Relaxed crystal structures

CaV2O6 (I4/mmm), relaxed in r2SCAN:
{"group": "I4/mmm", "cell": {"a": 3.621, "c": 17.811}, "sites": [["Ca", "2b", 0, 0, 0.5], ["V", "4e", 0, 0, 0.1197], ["O", "8g", 0, 0.5, 0.0859], ["O", "4e", 0, 0, 0.2069]]}

PdV2O6 (P2/m), relaxed in r2SCAN:
{"group": "P2/m", "cell": {"a": 5.325, "b": 3.083, "c": 8.925, "beta": 108.71}, "sites": [["Pd", "1c", 0, 0, 0.5], ["V", "2m", 0.339, 0, 0.2262], ["O", "2m", 0.096, 0, 0.3059], ["O", "2m", 0.6253, 0, 0.3692], ["O", "2n", 0.3154, 0.5, 0.1204]]}

ZnV2O6 (Amm2), relaxed in r2SCAN:
{"group": "Amm2", "cell": {"a": 3.564, "b": 3.611, "c": 15.761}, "sites": [["Zn", "2a", 0, 0, 0.75], ["V", "2a", 0, 0, 0.0867], ["V", "2b", 0.5, 0, 0.9188], ["O", "2b", 0.5, 0, 0.0574], ["O", "2a", 0, 0, 0.9476], ["O", "2a", 0, 0, 0.5865], ["O", "2b", 0.5, 0, 0.4264], ["O", "2a", 0, 0, 0.1988], ["O", "2b", 0.5, 0, 0.8074]]}

ZnV2O6 (Pm), relaxed in r2SCAN:
{"group": "Pm", "cell": {"a": 4.851, "b": 3.507, "c": 7.315, "beta": 110.98}, "sites": [["Zn", "1a", 0.75, 0, 0.5], ["V", "1a", 0.0965, 0, 0.1973], ["V", "1b", 0.6996, 0.5, 0.8495], ["O", "1b", -0.0369, 0.5, 0.1306], ["O", "1a", 0.8346, 0, 0.9035], ["O", "1a", 0.4486, 0, 0.2287], ["O", "1b", 0.3678, 0.5, 0.837], ["O", "1a", 0.0897, 0, 0.4225], ["O", "1b", 0.7024, 0.5, 0.607]]}
